Relaxed structures: P63/mmc NbSe2(0001) on I-43d Bi4Si3O12(110)

15 cells of NbSe2(0001) on 2 of Bi4Si3O12(110), with [4-510] along [1-1-1]; the film is strained by −1.6% and −3.5% in the plane and +1.8% along its normal. The learned potential PET-MAD placed the film on the substrate, for up to three pairs of terminations. DFT then relaxed up to 6 Å on each side of the interface, with the rest of the substrate held and the rest of the film rigid, and the same atoms of each slab alone.

The interface (40 Bi, 30 Nb, 120 O, 60 Se and 30 Si atoms), relaxed in r2SCAN+rVV10:
280
Lattice="8.8671 0 0 2.9557 16.7199 0 0 0 44.8" pbc="T T F"
O 7.631 4.658 7.184
O 4.675 13.018 7.184
Bi 5.412 4.82 7.899
Bi 2.457 13.18 7.899
O 4.098 3.221 8.143
O 10.01 11.581 8.143
O 8.679 2.297 8.327
O 5.723 10.657 8.327
Si 8.131 3.811 8.458
Si 5.176 12.171 8.458
Bi 9.54 7.048 8.8
Bi 6.585 15.408 8.8
O 4.181 0.701 9.051
O 10.093 9.061 9.051
O 6.651 3.698 9.223
O 3.696 12.058 9.223
O 4.493 8.1 9.298
O 10.405 16.459 9.298
Si 3.809 2.229 9.398
O 9.15 4.697 9.405
Si 9.72 10.589 9.398
O 6.194 13.057 9.405
Bi 0.358 1.004 9.846
O 2.231 2.367 9.835
O 2.39 6.398 9.827
Bi 6.27 9.363 9.846
O 8.143 10.727 9.835
O 8.302 14.758 9.827
O 4.858 5.55 9.98
O 10.769 13.91 9.98
Si 3.929 6.907 10.203
Si 9.841 15.267 10.203
O 8.359 7.369 10.518
O 5.404 15.729 10.518
O 4.603 2.641 10.784
O 10.514 11.001 10.784
Bi 1.614 4.24 11.085
Bi 7.526 12.6 11.085
Bi 6.087 4.132 11.37
Bi 3.131 12.492 11.37
O 8.935 2.558 11.584
O 5.979 10.918 11.584
O 3.819 7.352 11.766
O 9.73 15.712 11.766
Si 8.132 6.8 12.037
Si 5.176 15.16 12.037
O 6.554 6.495 12.242
O 3.598 14.855 12.242
Bi 4.887 0.674 12.303
O 8.962 5.418 12.276
Bi 1.931 9.034 12.303
O 6.006 13.778 12.276
O 6.561 2.07 12.575
O 3.605 10.43 12.575
O 4.516 4.595 12.827
O 10.427 12.955 12.827
Si 8.137 2.074 12.964
Si 5.182 10.434 12.964
O 8.669 7.901 13.116
O 5.714 16.261 13.116
O 8.669 0.612 13.381
O 5.714 8.972 13.381
O 2.121 4.018 13.631
Bi 4.912 6.947 13.592
O 8.032 12.378 13.631
Bi 10.824 15.307 13.592
O 3.863 2.047 13.661
O 9.774 10.407 13.661
Si 3.695 3.657 13.86
Si 9.606 12.017 13.86
O 8.296 3.067 14.25
O 2.758 8.207 14.176
O 5.34 11.426 14.25
O 8.669 16.567 14.176
Bi 1.957 0.736 14.764
Bi 9.346 4.916 14.764
Bi 7.868 9.096 14.764
Bi 6.39 13.275 14.764
O 6.818 7.246 15.279
O 3.863 15.606 15.279
O 4.236 4.027 15.353
O 10.147 12.387 15.353
Si 2.217 7.837 15.669
Si 8.128 16.197 15.669
Bi 6.39 2.767 15.937
O 2.385 6.227 15.867
O 9.51 8.198 15.898
Bi 3.434 11.127 15.937
O 8.296 14.587 15.867
O 6.554 16.558 15.898
O 7.191 4.792 16.148
O 4.236 13.152 16.148
O 1.28 3.721 16.413
O 7.191 12.081 16.413
Si 6.65 6.27 16.575
Si 3.695 14.63 16.575
O 6.037 0.357 16.736
O 3.081 8.717 16.736
O 5.076 6.287 17.001
O 10.988 14.647 17.001
Bi 3.434 4.857 17.212
Bi 9.346 13.217 17.212
O 1.604 1.249 17.251
O 8.032 2.234 17.281
O 7.515 9.609 17.251
O 5.076 10.594 17.281
Si 0.739 2.612 17.479
Si 6.65 10.972 17.479
O 5.34 3.246 17.796
O 2.385 11.606 17.796
O 7.515 6.754 17.87
O 4.559 15.114 17.87
Bi 2.997 0 18.384
Bi 7.431 0 18.384
Bi 4.475 8.36 18.384
Bi 8.908 8.36 18.384
O 3.081 6.754 18.899
O 8.993 15.114 18.899
O 0.907 3.246 18.973
O 6.818 11.606 18.973
Si 5.172 2.612 19.289
Si 2.217 10.972 19.289
O 6.037 1.249 19.518
O 3.599 2.234 19.488
O 3.081 9.609 19.518
O 9.51 10.594 19.488
Bi 7.868 4.857 19.557
Bi 4.912 13.217 19.557
O 9.51 6.287 19.768
O 6.554 14.647 19.768
O 1.649 0.326 20.093
O 7.592 8.73 20.125
Si 2.205 6.249 20.172
Si 8.121 14.627 20.184
O 5.81 3.696 20.299
O 2.724 12.105 20.351
O 2.718 4.756 20.551
O 8.681 13.154 20.579
Bi 7.878 11.101 20.838
Bi 1.966 2.734 20.85
O 6.866 6.255 20.87
O 5.109 8.231 20.857
O 3.869 14.576 20.928
O 11.01 16.57 20.92
Si 6.668 7.837 21.142
Si 3.714 16.185 21.16
O 8.68 4.038 21.387
O 5.712 12.369 21.389
O 2.437 7.163 21.532
O 8.299 15.558 21.546
Bi 4.833 4.971 21.775
Bi 10.739 13.334 21.914
Bi 3.44 9.173 22.014
Bi 6.436 0.826 22.081
O 4.002 2.995 22.322
O 9.652 11.581 22.522
O 7.098 8.131 22.697
O 4.211 16.554 22.676
Si 8.128 3.898 22.917
Si 5.189 12.185 22.916
O 6.526 4.239 23.046
O 3.529 12.331 23.044
O 10.179 9.105 23.097
O 8.223 2.263 23.224
Bi 9.635 6.87 23.183
O 5.347 10.581 23.264
Bi 6.769 15.26 23.283
O 4.409 0.697 23.486
O 4.27 8.065 23.652
O 10.268 16.396 23.724
Si 3.807 2.212 23.767
Si 9.608 10.487 23.755
O 8.956 4.833 23.917
O 4.11 5.348 23.877
O 5.829 13.216 23.949
O 2.216 2.167 24.049
O 8.089 10.339 24.24
Bi 0.556 0.943 24.362
Bi 6.377 9.144 24.423
Si 3.748 6.806 24.575
O 10.783 13.997 24.595
O 8.277 14.841 24.644
O 2.141 6.877 24.738
Si 9.811 15.291 24.839
O 4.651 2.86 24.989
O 10.575 10.954 24.965
Bi 5.719 4.648 25.22
Bi 3.131 12.4 25.245
O 4.772 6.698 25.808
O 10.166 16.047 26.269
Se 1.459 0.377 27.792
Se 2.028 3.718 27.846
Se 6.902 14.838 27.828
Se 4.554 1.513 27.88
Se 7.701 2.636 27.88
Se 8.306 5.93 27.926
Se 8.919 9.25 27.941
Se 3.227 10.348 27.852
Se 6.347 11.471 27.904
Se 9.489 12.565 27.858
Se 3.85 13.768 27.889
Se 2.611 7.05 27.99
Se 5.755 8.167 27.988
Se 5.138 4.812 28.109
Se 10.083 15.942 28.093
Nb 8.528 0.851 29.534
Nb 2.625 1.826 29.586
Nb 9.077 4.059 29.592
Nb 9.547 7.386 29.65
Nb 7.034 9.63 29.65
Nb 10.276 10.768 29.587
Nb 4.39 11.873 29.59
Nb 7.576 13.02 29.562
Nb 10.831 13.93 29.565
Nb 5.034 15.314 29.592
Nb 7.977 16.361 29.555
Nb 5.802 2.899 29.662
Nb 3.133 5.178 29.677
Nb 6.449 6.384 29.687
Nb 3.83 8.57 29.659
Se 10.079 15.959 31.01
Se 9.476 12.595 31.247
Se 1.411 0.364 31.321
Se 4.531 1.453 31.314
Se 7.738 2.576 31.269
Se 5.156 4.81 31.302
Se 8.334 5.89 31.328
Se 2.609 7.057 31.342
Se 8.944 9.291 31.294
Se 3.213 10.417 31.347
Se 6.345 11.531 31.259
Se 3.819 13.75 31.284
Se 6.92 14.834 31.284
Se 1.999 3.654 31.36
Se 5.747 8.187 31.359
Se 6.466 1.065 34.325
Se 0.752 2.18 34.325
Se 3.905 3.294 34.325
Se 7.057 4.409 34.325
Se 1.343 5.523 34.325
Se 4.496 6.638 34.325
Se 7.648 7.753 34.325
Se 1.934 8.867 34.325
Se 5.087 9.982 34.325
Se 8.239 11.097 34.325
Se 2.525 12.211 34.325
Se 5.678 13.326 34.325
Se 8.831 14.441 34.325
Se 3.116 15.556 34.325
Se 6.269 16.67 34.325
Nb 8.373 0.685 36.006
Nb 2.659 1.8 36.006
Nb 5.811 2.915 36.006
Nb 8.964 4.029 36.006
Nb 3.25 5.144 36.006
Nb 6.403 6.259 36.006
Nb 9.555 7.373 36.006
Nb 3.841 8.488 36.006
Nb 6.994 9.603 36.006
Nb 10.146 10.717 36.006
Nb 4.432 11.832 36.006
Nb 7.585 12.947 36.006
Nb 10.738 14.061 36.006
Nb 5.023 15.176 36.006
Nb 8.176 16.291 36.006
Se 6.465 1.067 37.709
Se 0.751 2.182 37.709
Se 3.904 3.296 37.709
Se 7.056 4.411 37.709
Se 1.342 5.525 37.709
Se 4.495 6.64 37.709
Se 7.647 7.755 37.709
Se 1.933 8.869 37.709
Se 5.086 9.984 37.709
Se 8.239 11.099 37.709
Se 2.524 12.213 37.709
Se 5.677 13.328 37.709
Se 8.83 14.443 37.709
Se 3.115 15.557 37.709
Se 6.268 16.672 37.709

The strained slab of P63/mmc NbSe2(0001) alone (30 Nb and 60 Se atoms), relaxed in r2SCAN+rVV10:
90
Lattice="8.8671 0 0 2.9557 16.7199 0 0 0 23.04" pbc="T T F"
Se 1.45 0.35 6.63
Se 4.602 1.465 6.63
Se 7.755 2.58 6.63
Se 2.041 3.694 6.63
Se 5.194 4.809 6.63
Se 8.346 5.924 6.63
Se 2.632 7.038 6.63
Se 5.785 8.153 6.63
Se 8.937 9.268 6.63
Se 3.223 10.382 6.63
Se 6.376 11.497 6.63
Se 9.528 12.611 6.63
Se 3.814 13.726 6.63
Se 6.967 14.841 6.63
Se 10.12 15.955 6.63
Nb 8.415 0.732 8.331
Nb 2.701 1.847 8.331
Nb 5.854 2.961 8.331
Nb 9.006 4.076 8.331
Nb 3.292 5.19 8.331
Nb 6.445 6.305 8.331
Nb 9.598 7.42 8.331
Nb 3.883 8.534 8.331
Nb 7.036 9.649 8.331
Nb 10.189 10.764 8.331
Nb 4.474 11.878 8.331
Nb 7.627 12.993 8.331
Nb 10.78 14.108 8.331
Nb 5.066 15.222 8.331
Nb 8.218 16.337 8.331
Se 1.453 0.354 10.017
Se 4.606 1.468 10.017
Se 7.758 2.583 10.017
Se 2.044 3.698 10.017
Se 5.197 4.812 10.017
Se 8.35 5.927 10.017
Se 2.635 7.042 10.017
Se 5.788 8.156 10.017
Se 8.941 9.271 10.017
Se 3.226 10.386 10.017
Se 6.379 11.5 10.017
Se 9.532 12.615 10.017
Se 3.817 13.73 10.017
Se 6.97 14.844 10.017
Se 10.123 15.959 10.017
Se 6.522 1.074 12.991
Se 0.808 2.189 12.991
Se 3.96 3.303 12.991
Se 7.113 4.418 12.991
Se 1.399 5.532 12.991
Se 4.552 6.647 12.991
Se 7.704 7.762 12.991
Se 1.99 8.877 12.991
Se 5.143 9.991 12.991
Se 8.295 11.106 12.991
Se 2.581 12.22 12.991
Se 5.734 13.335 12.991
Se 8.887 14.45 12.991
Se 3.172 15.565 12.991
Se 6.325 16.679 12.991
Nb 8.429 0.694 14.672
Nb 2.715 1.809 14.672
Nb 5.867 2.924 14.672
Nb 9.02 4.038 14.672
Nb 3.306 5.153 14.672
Nb 6.459 6.268 14.672
Nb 9.611 7.382 14.672
Nb 3.897 8.497 14.672
Nb 7.05 9.612 14.672
Nb 10.202 10.726 14.672
Nb 4.488 11.841 14.672
Nb 7.641 12.956 14.672
Nb 10.794 14.07 14.672
Nb 5.079 15.185 14.672
Nb 8.232 16.3 14.672
Se 6.521 1.076 16.375
Se 0.807 2.191 16.375
Se 3.959 3.305 16.375
Se 7.112 4.42 16.375
Se 1.398 5.534 16.375
Se 4.551 6.649 16.375
Se 7.703 7.764 16.375
Se 1.989 8.878 16.375
Se 5.142 9.993 16.375
Se 8.294 11.108 16.375
Se 2.58 12.222 16.375
Se 5.733 13.337 16.375
Se 8.886 14.452 16.375
Se 3.171 15.566 16.375
Se 6.324 16.681 16.375
